Relaxed structures from a DFT study of C at the asymmetric 52.2° grain boundary (3 -4 0)/(2 -11 10) (Σ75) in CsCl-type RuAl

They can include metastable forms and reference structures, such as a clean host or a free molecule. Learned potentials proposed many of the starting structures, and made any amorphous part.

A form of the boundary (Al155C8Ru155), relaxed in r2SCAN:
318
Lattice="8.9491 0 0.0032 -2.983 14.9152 -0.0091 2.2636 -0.5501 31.8794" pbc="T T T"
Ru 1.503 7.443 -0.002
Ru -1.492 7.458 0
Ru 4.475 7.455 0.001
Al 0.002 5.366 0.278
Al 2.983 5.363 0.266
Al 5.977 5.362 0.277
Ru 1.491 3.273 0.584
Ru 4.474 3.279 0.586
Ru 7.465 3.276 0.588
Al -0.014 1.188 0.896
Al 2.988 1.193 0.907
Al 5.97 1.195 0.893
Ru -1.495 14.023 1.204
Ru 1.495 14.021 1.194
Ru 4.463 14.016 1.191
Al -0.002 11.937 1.496
Al 2.982 11.931 1.517
Al 5.956 11.94 1.516
Ru 1.476 9.847 1.799
Ru 4.482 9.848 1.81
Ru -1.494 9.852 1.811
Al 0.001 7.751 2.08
Al 2.996 7.759 2.086
Al 5.972 7.755 2.091
Ru 1.509 5.661 2.349
Ru 4.483 5.655 2.347
Ru 7.46 5.658 2.359
Al 0 3.574 2.684
Al 2.985 3.567 2.679
Al 5.969 3.576 2.684
Ru 1.472 1.486 2.983
Ru 4.488 1.493 2.991
Ru 7.439 1.487 3.007
Al 0.012 14.331 3.285
Al 2.973 14.311 3.302
Al 5.926 14.314 3.28
Ru -1.492 12.242 3.591
Ru 1.471 12.238 3.598
Ru 4.462 12.219 3.632
Al 2.946 10.147 3.862
Al -0.025 10.161 3.932
Al 5.999 10.154 3.921
Ru 1.5 8.065 4.15
Ru 4.493 8.065 4.179
Ru 7.478 8.065 4.16
Al 0.024 5.948 4.389
Al 5.969 5.949 4.418
Al 3.033 5.954 4.41
Ru 1.495 3.875 4.768
Ru 4.476 3.867 4.778
Ru 7.452 3.856 4.786
Al 2.981 1.813 5.042
Al 5.942 1.806 5.147
Al 8.918 1.804 5.097
Ru -1.521 14.653 5.327
Ru 4.442 14.617 5.429
Ru 1.474 14.652 5.412
Al -0.015 12.538 5.664
Al 2.915 12.549 5.673
Al 6.031 12.545 5.656
Ru 4.487 10.408 5.992
Ru 1.484 10.461 6.012
Ru -1.525 10.441 6.133
Al 6.047 8.318 6.241
Al 0.042 8.374 6.228
Al 3.011 8.357 6.22
Ru 7.522 6.236 6.451
Ru 1.562 6.274 6.464
Ru 4.545 6.245 6.569
Al 0.016 4.22 6.802
Al 2.993 4.22 6.841
Al 5.947 4.163 6.833
Ru 1.467 2.216 7.244
Al 2.864 0.11 7.278
Al 8.947 -0.063 7.354
Al 5.911 0.101 7.435
Ru 4.36 2.167 7.351
Ru 7.47 2.184 7.412
Ru 4.483 12.693 7.704
C 5.013 10.738 7.817
Ru -1.355 12.903 7.826
Ru 1.396 12.866 8.038
Al 0.023 10.652 8.091
Al 2.829 10.811 8.088
Al 0.133 6.459 8.382
Al 3.076 6.524 8.442
Ru 7.616 8.514 8.426
Ru 1.634 8.631 8.419
C 9.032 1.778 8.541
Al 6.137 6.446 8.452
Ru 4.611 8.761 8.463
Ru 6.512 10.838 8.976
Ru 1.297 0.593 9.568
C 3.119 9.31 9.595
Al 5.832 13.399 9.636
Al 3.81 -0.018 9.653
Ru 5.315 1.953 9.66
Al 2.813 2.742 9.733
Ru 3.258 13.977 9.651
Ru 0.216 3.329 9.79
C 2.232 12.199 9.784
Ru 4.269 4.867 9.923
Al 7.642 1.214 9.953
Al 6.706 4.017 10.151
Al 1.604 5.456 10.463
Ru 7.9 6.233 10.453
Ru 3.031 7.626 10.66
Al 0.471 8.229 10.713
Al 5.462 6.958 10.833
Ru 6.98 9.009 10.807
Ru 2.094 10.39 10.864
Al 4.62 9.678 11.091
Al -0.417 11.008 11.195
Ru 1.169 13.03 11.289
Ru 6.136 11.694 11.39
Al 3.716 12.413 11.506
Al -1.272 13.859 11.627
Ru 5.204 14.511 11.728
Al 5.66 0.331 11.801
Ru 3.193 1.023 11.774
Al 0.702 1.719 11.921
Al 4.673 3.106 12.002
Ru 7.162 2.412 12.068
Ru 2.185 3.757 12.114
Al 8.633 4.482 12.305
Ru 6.112 5.158 12.459
Al 3.614 5.836 12.522
Ru 1.109 6.594 12.631
Al 7.557 7.288 12.799
Ru 5.055 7.989 12.963
Al 2.577 8.679 12.989
Ru 0.121 9.36 13.002
Al 6.603 10.03 13.253
Ru 4.095 10.751 13.291
Al 1.618 11.446 13.357
Ru -0.837 12.155 13.44
Al 5.62 12.86 13.654
Ru 3.115 13.541 13.669
Al 0.661 14.249 13.705
Ru 1.176 0.047 13.866
Al 7.62 0.708 13.978
Ru 5.141 1.429 14.016
Al 2.658 2.116 14.09
Ru 9.12 2.801 14.211
Al 6.633 3.493 14.354
Ru 4.139 4.172 14.379
Al 1.655 4.87 14.464
Ru 8.112 5.576 14.633
Al 5.62 6.251 14.76
Ru 3.118 6.972 14.83
Al 0.625 7.69 14.934
Ru 7.091 8.363 15.095
Al 4.593 9.09 15.225
Ru 2.111 9.772 15.242
Al -0.368 10.457 15.347
Ru 6.098 11.152 15.495
Al 3.609 11.853 15.574
Ru 1.123 12.549 15.63
Al -1.351 13.233 15.735
Ru 5.102 13.941 15.879
Al 2.629 14.632 15.93
Ru 3.139 0.407 15.999
Al 9.592 1.115 16.143
Ru 7.118 1.799 16.248
Al 4.633 2.495 16.304
Ru 2.143 3.196 16.383
Al 8.609 3.891 16.531
Ru 6.13 4.576 16.636
Al 3.648 5.258 16.653
Ru 1.15 5.985 16.783
Al 7.616 6.658 16.944
Ru 5.123 7.376 17.049
Al 2.621 8.097 17.118
Ru 0.13 8.772 17.245
Al 6.586 9.478 17.415
Ru 4.102 10.176 17.499
Al 1.609 10.855 17.524
Ru -0.879 11.547 17.667
Al 5.584 12.232 17.789
Ru 3.1 12.919 17.862
Al 0.621 13.64 17.9
Ru 7.065 14.301 18.012
Al 7.58 0.099 18.173
Ru 5.126 0.807 18.209
Al 2.622 1.488 18.224
Ru 9.078 2.193 18.438
Al 6.623 2.902 18.522
Ru 4.146 3.597 18.587
Al 1.639 4.318 18.625
Ru 8.12 4.988 18.877
Al 5.665 5.669 18.889
Ru 3.187 6.359 18.916
Al 0.684 7.06 19.079
Ru 7.133 7.754 19.248
Al 4.627 8.512 19.356
Ru 2.129 9.19 19.419
Al -0.392 9.866 19.573
Ru 6.056 10.591 19.764
Ru 1.079 11.936 19.81
Al 3.569 11.242 19.876
Al 7.54 12.629 19.957
Ru 5.048 13.325 20.104
Al 2.581 14.017 20.077
Ru 3.037 -0.163 20.15
Al 9.513 0.489 20.251
Al 4.525 1.935 20.373
Ru 2.105 2.653 20.488
Ru 7.072 1.318 20.589
Al 8.658 3.34 20.683
Al 3.621 4.67 20.788
Ru 6.147 3.958 21.014
Al 2.779 7.39 21.046
Ru 1.261 5.339 21.072
Al 7.77 6.119 21.166
Ru 5.21 6.722 21.218
Ru 0.341 8.115 21.426
Al 6.637 8.892 21.415
Al 1.535 10.33 21.727
Al 0.599 13.134 21.925
Ru 3.972 9.481 21.955
C 6.009 2.149 22.094
Ru 8.025 11.019 22.088
Al 5.428 11.606 22.145
Ru 4.983 0.371 22.227
Al 2.409 0.949 22.242
Ru 2.927 12.395 22.219
Al 4.431 14.366 22.225
C 5.122 5.038 22.284
Ru 6.944 13.754 22.311
Ru 1.729 3.51 22.902
C -0.79 12.57 23.338
Ru 3.63 5.587 23.415
Al 5.165 7.824 23.437
Al 2.105 7.902 23.427
Ru 6.607 5.717 23.46
Ru 0.625 5.834 23.452
Al 8.108 7.889 23.497
Ru 6.845 1.482 23.84
Al 5.412 3.537 23.79
Al 8.218 3.696 23.787
Ru 9.596 1.445 24.052
C 3.228 3.61 24.061
Ru 3.758 1.655 24.174
Al 2.33 14.247 24.443
Ru 0.771 12.164 24.466
Ru 3.881 12.181 24.527
Al -0.705 14.411 24.525
Ru 6.774 12.132 24.634
Al 5.377 14.238 24.6
Al 5.248 10.128 25.037
Al 2.294 10.185 25.046
Al 8.225 10.128 25.076
Ru 3.696 8.103 25.309
Ru 0.719 8.112 25.427
Ru 6.679 8.074 25.414
Al 2.195 6.03 25.637
Ru 9.766 3.907 25.745
Al 5.23 5.991 25.658
Al 8.199 5.974 25.651
Ru 3.754 3.94 25.886
Ru 6.757 3.886 25.866
Al 2.211 1.803 26.222
Al 5.327 1.799 26.205
Al 8.256 1.81 26.215
Ru 3.799 -0.269 26.45
Ru 6.767 -0.304 26.467
Ru 9.762 -0.305 26.551
Al 2.299 12.542 26.732
Al -0.677 12.544 26.781
Al 5.26 12.535 26.837
Ru 0.789 10.492 27.092
Ru 3.765 10.481 27.101
Ru 6.746 10.473 27.111
Al 2.273 8.399 27.46
Al 5.208 8.394 27.468
Al 8.217 8.4 27.489
Ru 0.763 6.283 27.719
Ru 3.748 6.283 27.699
Ru 6.741 6.283 27.728
Al 8.266 4.187 27.947
Al 2.242 4.194 27.957
Al 5.295 4.201 28.016
Ru 3.78 2.129 28.246
Ru 6.77 2.11 28.28
Ru 9.733 2.106 28.287
Al 2.315 0.034 28.598
Al 5.268 0.037 28.576
Al 8.23 0.017 28.594
Ru 0.802 12.861 28.871
Ru 3.753 12.855 28.888
Ru 6.769 12.862 28.895
Al 2.272 10.772 29.194
Al 5.256 10.781 29.199
Al 8.242 10.774 29.194
Ru 0.781 8.69 29.519
Ru 3.758 8.693 29.531
Ru 6.732 8.687 29.529
Al 2.269 6.593 29.788
Al 5.245 6.589 29.792
Al 8.24 6.597 29.799
Ru 3.759 4.5 30.068
Ru 6.765 4.501 30.08
Ru 9.735 4.495 30.068
Al 2.285 2.408 30.363
Al 5.259 2.417 30.361
Al 8.243 2.411 30.382
Ru 3.778 0.332 30.687
Ru 6.746 0.327 30.685
Ru 9.736 0.325 30.675
Al 2.271 13.153 30.985
Al 5.253 13.154 30.971
Al 8.255 13.16 30.983
Ru 0.776 11.072 31.29
Ru 3.767 11.069 31.292
Ru 6.75 11.075 31.294
Al 2.264 8.986 31.602
Al 5.258 8.985 31.612
Al 8.239 8.982 31.6

A form of the boundary (Al155C8Ru155), relaxed in r2SCAN:
318
Lattice="8.9491 0 0.0084 -2.983 14.9152 0.0056 4.1066 2.305 31.8017" pbc="T T T"
Ru -1.492 7.458 0
Al 0.001 5.352 0.215
Al 2.984 5.352 0.22
Al 5.965 5.355 0.226
Ru 1.491 3.267 0.52
Ru 4.473 3.269 0.533
Ru 7.453 3.263 0.521
Al 0.005 1.182 0.875
Al 2.983 1.186 0.866
Al 5.946 1.185 0.873
Ru -1.49 14.013 1.215
Ru 1.481 14.018 1.219
Ru 4.471 14.016 1.222
Al 0.01 11.944 1.589
Al 2.975 11.946 1.586
Al 5.964 11.946 1.589
Ru -1.484 9.865 1.866
Ru 1.494 9.863 1.86
Ru 4.478 9.862 1.865
Al 0.022 7.763 2.077
Al 2.983 7.762 2.082
Al 5.971 7.76 2.075
Ru 1.497 5.647 2.296
Ru 4.473 5.656 2.308
Ru 7.474 5.661 2.292
Al -0.006 3.554 2.603
Al 2.978 3.564 2.619
Al 5.961 3.565 2.619
Ru 7.429 1.467 2.941
Ru 1.498 1.481 2.955
Ru 4.448 1.478 2.974
Al -0.021 14.309 3.322
Al 2.938 14.311 3.294
Al 5.983 14.31 3.305
Ru -1.489 12.232 3.698
Ru 4.465 12.245 3.703
Ru 1.487 12.252 3.714
Al 0.033 10.185 4.003
Al 2.977 10.179 3.982
Al 5.966 10.182 3.99
Ru 4.486 8.083 4.149
Ru 7.488 8.097 4.137
Ru 1.518 8.072 4.175
Al 0.045 5.945 4.334
Al 2.967 5.936 4.34
Al 6.002 5.951 4.311
Ru 1.473 3.835 4.699
Ru 4.457 3.854 4.714
Ru 7.46 3.867 4.689
Al 5.931 1.798 5.035
Al 8.904 1.765 4.96
Al 2.954 1.787 5.094
Ru 4.41 14.609 5.34
Ru -1.498 14.645 5.442
Ru 1.441 14.626 5.449
Al 5.962 12.56 5.826
Al 2.976 12.533 5.881
Al -0.003 12.564 5.852
Al 0.073 8.403 6.199
Al 3.036 8.366 6.235
Al 6.007 8.376 6.177
Ru 1.538 10.496 6.179
Ru 4.509 10.48 6.157
Ru 7.435 10.505 6.161
Ru 4.517 6.212 6.332
Ru 7.533 6.278 6.366
Ru 1.549 6.215 6.463
Al 2.916 4.116 6.746
Al 5.994 4.215 6.707
Al 8.944 4.21 6.748
Ru 1.302 2.098 7.192
Ru 7.437 2.207 7.163
Ru 4.47 2.192 7.299
Al 2.929 14.888 7.321
Al 5.778 14.909 7.267
Al -0.003 14.964 7.536
Ru 7.384 12.97 8.037
Ru 4.4 12.903 8.144
Al 0.018 10.935 8.154
Al 3.137 6.303 8.339
Al 6.091 6.412 8.256
Al 0.074 6.478 8.34
Ru 4.609 8.391 8.3
Ru 7.61 8.591 8.302
Al 3.099 10.648 8.327
C 6.023 1.789 8.449
Ru 5.895 10.602 8.422
Ru 1.58 12.975 8.369
Ru 1.655 8.511 8.46
Ru 2.214 2.18 9.438
C 0.138 9.298 9.447
Ru 4.225 15.49 9.438
Al 6.859 14.995 9.498
Al 8.684 2.809 9.594
Ru 6.139 3.362 9.635
C 6.961 11.789 9.579
C 3.127 13.624 9.561
Al 4.461 1.285 9.691
Ru 1.216 4.897 9.876
Al 3.694 4.096 10.014
Al 7.518 5.478 10.331
Ru 4.899 6.241 10.314
Ru 8.925 7.621 10.542
Al 6.371 8.266 10.541
Al 2.448 7.035 10.622
Ru 3.958 9.105 10.595
Ru 7.96 10.362 10.68
Ru 3.085 11.889 10.68
Al 1.618 9.763 10.836
Al 5.435 11.094 10.996
Al 0.597 12.477 10.968
Ru 7.098 13.09 11.052
Ru 2.167 14.463 11.194
Al 4.672 13.878 11.404
Al -0.349 15.304 11.538
Ru 9.108 1.078 11.577
Al 6.574 1.744 11.729
Ru 4.114 2.427 11.837
Al 1.629 3.169 11.877
Ru 8.083 3.78 11.97
Al 5.59 4.503 12.146
Ru 3.078 5.216 12.277
Al 9.54 5.862 12.358
Ru 7.007 6.637 12.468
Al 4.503 7.362 12.571
Ru 2.02 8.059 12.731
Al 8.489 8.728 12.803
Ru 6.009 9.413 12.786
Al 3.538 10.163 12.945
Ru 1.042 10.847 12.941
Al 7.526 11.485 13.116
Ru 5.063 12.218 13.187
Al 2.576 12.893 13.245
Ru 0.094 13.576 13.314
Al 6.571 14.309 13.494
Ru 4.066 14.985 13.591
Al 1.586 15.645 13.687
Ru 2.091 1.479 13.803
Al 8.544 2.148 13.916
Ru 6.065 2.83 14.012
Al 3.579 3.539 14.141
Ru 10.026 4.217 14.233
Al 7.544 4.904 14.294
Ru 5.057 5.628 14.428
Al 2.569 6.302 14.537
Ru 9.023 7.003 14.617
Al 6.533 7.725 14.73
Ru 4.039 8.429 14.817
Al 1.546 9.161 14.936
Ru 8.019 9.825 15.01
Al 5.538 10.51 15.088
Ru 3.051 11.24 15.188
Al 0.565 11.919 15.268
Ru 7.035 12.608 15.368
Al 4.555 13.311 15.493
Ru 2.065 13.988 15.567
Al -0.421 14.684 15.652
Ru 6.047 15.395 15.795
Al 6.543 1.161 15.898
Ru 4.056 1.844 16.002
Al 10.524 2.554 16.145
Ru 8.037 3.251 16.229
Al 5.548 3.927 16.304
Ru 3.068 4.63 16.429
Al 9.537 5.319 16.529
Ru 7.051 5.998 16.609
Al 4.565 6.728 16.709
Ru 2.084 7.413 16.787
Al 8.556 8.077 16.86
Ru 6.064 8.809 16.98
Al 3.57 9.513 17.067
Ru 1.079 10.235 17.179
Al 7.533 10.937 17.26
Ru 5.045 11.61 17.368
Al 2.558 12.334 17.502
Ru 0.076 13.021 17.564
Al 6.524 13.699 17.655
Ru 4.038 14.408 17.785
Al 1.558 15.09 17.88
Ru 8.012 15.759 17.994
Al 8.517 1.594 18.109
Ru 6.037 2.253 18.206
Al 3.532 2.929 18.303
Ru 10.008 3.662 18.483
Al 7.527 4.345 18.551
Ru 5.039 5.02 18.609
Al 2.577 5.753 18.681
Ru 9.06 6.391 18.856
Al 6.565 7.075 18.851
Ru 4.093 7.826 19.011
Al 1.613 8.51 18.993
Ru 8.083 9.18 19.066
Al 5.599 9.876 19.226
Ru 3.095 10.601 19.328
Al 0.562 11.376 19.438
Ru 7.024 12.022 19.519
Al 4.512 12.735 19.651
Ru 2.019 13.458 19.827
Al 8.474 14.07 19.92
Ru 5.989 14.811 19.96
Al 3.529 15.494 20.068
Ru 0.995 16.16 20.219
Al 10.452 1.934 20.258
Al 5.43 3.36 20.393
Ru 7.935 2.775 20.603
Ru 3.005 4.148 20.745
Al 9.505 4.762 20.829
Al 4.667 6.144 20.801
Al 8.485 7.475 20.961
Ru 7.017 5.349 21.116
Ru 2.143 6.876 21.116
Ru 6.144 8.133 21.201
Al 7.654 10.203 21.175
Al 3.731 8.973 21.255
Ru 1.177 9.618 21.254
Ru 5.204 10.997 21.483
Al 2.585 11.761 21.465
Al 6.409 13.142 21.782
Ru 8.887 12.341 21.92
Al 5.642 15.953 22.105
C 6.975 3.614 22.236
C 3.141 5.449 22.218
Ru 3.964 13.876 22.162
Al 1.419 14.429 22.203
Al 3.243 2.243 22.299
C 9.964 7.941 22.35
Ru 5.877 1.749 22.359
Ru 7.889 15.058 22.359
Ru 8.448 8.727 23.337
C 4.079 15.449 23.348
Ru 8.522 4.263 23.428
Ru 4.208 6.636 23.375
Al 7.003 6.59 23.47
Ru 2.493 8.647 23.495
Ru 5.493 8.847 23.497
Al 4.012 10.826 23.541
Al 10.029 10.761 23.457
Al 6.965 10.935 23.457
Al 10.085 6.303 23.643
Ru 5.703 4.335 23.653
Ru 2.718 4.268 23.76
Al 10.106 2.274 24.261
Al 4.325 2.329 24.53
Al 7.174 2.35 24.475
Ru 5.632 15.046 24.498
Ru 2.665 15.031 24.633
Ru 8.8 15.141 24.605
Al 1.158 13.028 25.049
Al 4.108 13.023 25.089
Al 7.187 13.122 25.051
Ru 8.554 11.023 25.333
Ru 2.57 10.961 25.431
Ru 5.586 11.026 25.464
Ru 2.668 6.733 25.636
Ru 8.564 6.743 25.617
Ru 5.593 6.758 25.639
Al 10.03 8.835 25.598
Al 4.095 8.863 25.62
Al 7.066 8.873 25.561
Al 7.127 4.706 25.915
Al 10.106 4.675 25.945
Al 4.14 4.678 25.971
Ru 8.661 2.612 26.347
Ru 11.6 2.593 26.355
Ru 5.693 2.629 26.456
Al 7.148 15.451 26.703
Al 4.172 15.44 26.761
Al 1.198 15.473 26.837
Ru 2.642 13.372 27.107
Ru 5.645 13.384 27.083
Ru 8.629 13.403 27.097
Al 4.101 11.288 27.486
Al 7.136 11.302 27.456
Al 10.057 11.293 27.462
Ru 5.617 9.156 27.647
Ru 8.585 9.166 27.621
Ru 2.614 9.142 27.66
Al 4.137 7.056 27.807
Al 7.126 7.059 27.815
Al 10.07 7.054 27.793
Ru 5.637 4.994 28.094
Ru 8.615 4.986 28.082
Ru 11.592 5.006 28.099
Al 4.119 2.928 28.491
Al 7.164 2.928 28.503
Al 10.124 2.929 28.474
Ru 5.655 15.76 28.823
Ru 8.604 15.757 28.842
Ru 2.674 15.771 28.856
Al 4.141 13.673 29.177
Al 7.125 13.674 29.178
Al 10.109 13.684 29.194
Ru 2.629 11.577 29.504
Ru 5.629 11.582 29.489
Ru 8.606 11.591 29.501
Al 4.131 9.479 29.721
Al 7.12 9.476 29.715
Al 10.08 9.475 29.72
Ru 5.625 7.376 29.931
Ru 8.609 7.375 29.937
Ru 11.586 7.374 29.93
Al 4.139 5.292 30.207
Al 7.128 5.293 30.211
Al 10.092 5.294 30.207
Ru 5.631 3.222 30.574
Ru 8.621 3.221 30.578
Ru 11.592 3.226 30.582
Al 4.156 16.053 30.924
Al 7.12 16.052 30.931
Al 10.098 16.056 30.922
Ru 2.65 13.975 31.275
Ru 5.629 13.97 31.263
Ru 8.612 13.971 31.277
Al 4.138 11.883 31.57
Al 7.118 11.886 31.576
Al 10.102 11.886 31.582
Ru 5.632 9.781 31.794
Ru 8.577 9.762 31.804
